Relaxed surfaces of InAs3Ca2PtGa (P-6m2)

Miller indices refer to the conventional cell with roughly a = 4.1 Å, c = 25.4 Å. A slab's termination, or an adsorbate's site, needn't be the most stable one. Unless it was free, the lattice is the bulk crystal's, which may come from another functional.

A (21-30) slab (48 As, 32 Ca, 16 Ga, 16 In and 16 Pt atoms), relaxed in r2SCAN+rVV10 with the first 48 atoms held:
128
Lattice="10.9583 0 0 0 25.4562 0 0 0 26.7697" pbc="T T F"
In 10.176 1.391 11.577
As 10.176 6.524 11.577
Ga 10.176 11.494 11.577
Ga 10.176 13.962 11.577
As 10.176 18.933 11.577
In 10.176 24.065 11.577
As 1.565 2.608 12.029
Pt 1.565 6.583 12.029
As 1.565 10.556 12.029
As 1.565 14.9 12.029
Pt 1.565 18.873 12.029
As 1.565 22.849 12.029
Ca 3.914 4.469 12.481
Ca 3.914 8.582 12.481
Ca 3.914 16.874 12.481
Ca 3.914 20.987 12.481
In 6.262 1.391 12.933
As 6.262 6.524 12.933
Ga 6.262 11.494 12.933
Ga 6.262 13.962 12.933
As 6.262 18.933 12.933
In 6.262 24.065 12.933
As 8.61 2.608 13.385
Pt 8.61 6.583 13.385
As 8.61 10.556 13.385
As 8.61 14.9 13.385
Pt 8.61 18.873 13.385
As 8.61 22.849 13.385
Ca 0 4.469 13.837
Ca 0 8.582 13.837
Ca 0 16.874 13.837
Ca 0 20.987 13.837
In 2.348 1.391 14.289
As 2.348 6.524 14.289
Ga 2.348 11.494 14.289
Ga 2.348 13.962 14.289
As 2.348 18.933 14.289
In 2.348 24.065 14.289
As 4.696 2.608 14.741
Pt 4.696 6.583 14.741
As 4.696 10.556 14.741
As 4.696 14.9 14.741
Pt 4.696 18.873 14.741
As 4.696 22.849 14.741
Ca 7.045 4.469 15.192
Ca 7.045 8.582 15.192
Ca 7.045 16.874 15.192
Ca 7.045 20.987 15.192
As 2.312 10.293 8.101
As 2.312 15.163 8.101
Ga 0.322 11.52 8.388
Ga 0.322 13.936 8.388
As 6.962 6.85 8.629
As 6.962 18.606 8.629
Ca 4.54 8.573 8.66
Ca 4.54 16.884 8.66
As 9.557 2.717 9.305
As 9.557 22.739 9.305
In 7.414 1.386 9.362
As 9.367 10.358 9.393
Ga 7.248 11.533 9.439
Ga 7.248 13.923 9.439
As 9.367 15.098 9.393
In 7.414 24.07 9.362
Pt 9.128 6.485 9.462
Pt 9.128 18.971 9.462
Ca 0.724 8.499 9.837
Ca 0.724 16.957 9.837
Ca 0.702 4.544 9.897
Ca 0.702 20.913 9.897
As 3.086 6.409 10.104
As 3.086 19.047 10.104
Ga 3.035 11.495 10.194
Ga 3.035 13.961 10.194
Pt 5.497 6.532 10.513
Pt 5.497 18.924 10.513
In 3.351 1.363 10.619
As 5.496 2.741 10.567
As 5.496 22.715 10.567
In 3.351 24.093 10.619
As 5.424 10.55 10.717
As 5.424 14.907 10.717
Ca 7.824 4.506 11.068
Ca 7.824 20.95 11.068
Ca 7.768 8.565 11.174
Ca 7.768 16.891 11.174
Ga 9.489 11.473 15.585
Ga 9.489 13.984 15.585
As 9.596 6.453 15.652
As 9.596 19.003 15.652
In 9.148 1.398 15.752
In 9.148 24.058 15.752
As 0.788 10.521 15.991
As 0.788 14.936 15.991
As 0.646 2.538 16.078
As 0.646 22.918 16.078
Ca 3.061 4.343 16.411
Pt 0.969 6.527 16.443
Ca 3.018 8.728 16.407
Ca 3.018 16.728 16.407
Pt 0.969 18.929 16.443
Ca 3.061 21.113 16.411
Ga 6.084 11.529 16.494
Ga 6.084 13.927 16.494
Pt 7.651 6.493 17.119
Pt 7.651 18.963 17.119
In 5.452 1.428 17.189
As 5.287 7.006 17.172
As 5.287 18.45 17.172
In 5.452 24.028 17.189
As 7.986 10.46 17.308
As 7.986 14.996 17.308
As 7.759 2.695 17.622
As 7.759 22.761 17.622
Ca 10.137 8.668 17.679
Ca 10.137 16.788 17.679
Ca 10.035 4.463 17.78
Ca 10.035 20.993 17.78
In 2.019 1.38 18.023
In 2.019 24.076 18.023
Pt 3.151 6.471 18.187
Pt 3.151 18.985 18.187
Ca 5.992 4.661 18.824
Ca 5.992 20.795 18.824
As 3.881 2.819 18.908
As 0.867 6.576 18.889
As 0.867 18.88 18.889
As 3.881 22.637 18.908
